Relaxed structures: V3Al

Films of V3Al with (110) faces were cut to different thicknesses. Each has the bulk's composition, and bare surfaces. The in-plane lattice was held at the bulk's, and all atoms relaxed.

The (110) surface of V3Al (P4/mmm), 4.3 Å film, relaxed in r2SCAN:
8
Lattice="5.8495 0 0 0 4.3364 0 0 0 15.1516" pbc="T T F"
Al 2.925 2.168 5.963
V 0 2.168 6.427
V 1.504 0 6.871
V 4.346 0 6.871
V 1.504 2.168 8.281
V 4.346 2.168 8.281
V 0 0 8.725
Al 2.925 0 9.189

The (110) surface of V3Al (P4/mmm), 4.3 Å film, relaxed in PBEsol:
8
Lattice="5.8377 0 0 0 4.3035 0 0 0 15.1516" pbc="T T F"
Al 2.919 2.152 5.983
V 0 2.152 6.453
V 1.483 0 6.873
V 4.354 0 6.873
V 1.483 2.152 8.279
V 4.354 2.152 8.279
V 0 0 8.699
Al 2.919 0 9.169

The (110) surface of V3Al (P4/mmm), 6.5 Å film, relaxed in r2SCAN:
12
Lattice="5.8495 0 0 0 4.3364 0 0 0 17.3031" pbc="T T F"
Al 2.925 2.168 6.413
V 1.265 0 6.56
V 4.584 0 6.56
V 0 2.168 6.59
V 0 0 8.652
Al 2.925 0 8.652
V 1.373 2.168 8.652
V 4.477 2.168 8.652
V 1.265 0 10.743
V 4.584 0 10.743
V 0 2.168 10.713
Al 2.925 2.168 10.891

The (110) surface of V3Al (P4/mmm), 6.5 Å film, relaxed in PBEsol:
12
Lattice="5.8377 0 0 0 4.3035 0 0 0 17.3031" pbc="T T F"
Al 2.919 2.152 6.406
V 1.257 0 6.583
V 4.581 0 6.583
V 0 2.152 6.604
V 0 0 8.652
Al 2.919 0 8.652
V 1.373 2.152 8.652
V 4.464 2.152 8.652
V 1.257 0 10.72
V 4.581 0 10.72
V 0 2.152 10.7
Al 2.919 2.152 10.897

The (110) surface of V3Al (P4/mmm), 8.6 Å film, relaxed in r2SCAN:
16
Lattice="5.8495 0 0 0 4.3364 0 0 0 19.4547" pbc="T T F"
Al 2.925 2.168 6.341
V 1.29 0 6.572
V 4.56 0 6.572
V 0 2.168 6.588
V 1.349 2.168 8.58
V 4.501 2.168 8.58
V 0 0 8.673
Al 2.925 0 8.701
V 0 2.168 10.782
Al 2.925 2.168 10.754
V 1.349 0 10.875
V 4.501 0 10.875
V 0 0 12.867
V 1.29 2.168 12.883
V 4.56 2.168 12.883
Al 2.925 0 13.114

The (110) surface of V3Al (P4/mmm), 8.6 Å film, relaxed in PBEsol:
16
Lattice="5.8377 0 0 0 4.3035 0 0 0 19.4547" pbc="T T F"
Al 2.919 2.152 6.352
V 1.278 0 6.602
V 4.559 0 6.602
V 0 2.152 6.613
V 1.345 2.152 8.589
V 4.492 2.152 8.589
V 0 0 8.683
Al 2.919 0 8.703
V 0 2.152 10.771
Al 2.919 2.152 10.751
V 1.345 0 10.865
V 4.492 0 10.865
V 0 0 12.841
V 1.278 2.152 12.853
V 4.559 2.152 12.853
Al 2.919 0 13.102

The (110) surface of V3Al (P4/mmm), 10.8 Å film, relaxed in r2SCAN:
20
Lattice="5.8495 0 0 0 4.3364 0 0 0 21.6063" pbc="T T F"
Al 2.925 2.168 6.344
V 1.276 0 6.548
V 4.573 0 6.548
V 0 2.168 6.596
V 1.376 2.168 8.592
V 4.474 2.168 8.592
V 0 0 8.659
Al 2.925 0 8.662
V 1.296 0 10.803
V 4.553 0 10.803
V 0 2.168 10.803
Al 2.925 2.168 10.803
V 0 0 12.948
Al 2.925 0 12.944
V 1.376 2.168 13.014
V 4.474 2.168 13.014
V 0 2.168 15.01
V 1.276 0 15.059
V 4.573 0 15.059
Al 2.925 2.168 15.262

The (110) surface of V3Al (P4/mmm), 10.8 Å film, relaxed in PBEsol:
20
Lattice="5.8377 0 0 0 4.3035 0 0 0 21.6063" pbc="T T F"
Al 2.919 2.152 6.357
V 1.27 0 6.588
V 4.568 0 6.588
V 0 2.152 6.625
V 1.372 2.152 8.606
V 4.466 2.152 8.606
V 0 0 8.672
Al 2.919 0 8.681
V 1.285 0 10.803
V 4.553 0 10.803
V 0 2.152 10.803
Al 2.919 2.152 10.803
V 0 0 12.934
Al 2.919 0 12.925
V 1.372 2.152 13.001
V 4.466 2.152 13.001
V 1.27 0 15.018
V 4.568 0 15.018
V 0 2.152 14.981
Al 2.919 2.152 15.249
